Relaxed crystal structures

LuYMn4 (F-43m), relaxed in r2SCAN:
{"group": "F-43m", "cell": {"a": 7.771}, "sites": [["Y", "4a", 0, 0, 0], ["Lu", "4c", 0.25, 0.25, 0.25], ["Mn", "16e", 0.6246, 0.6246, 0.6246]]}
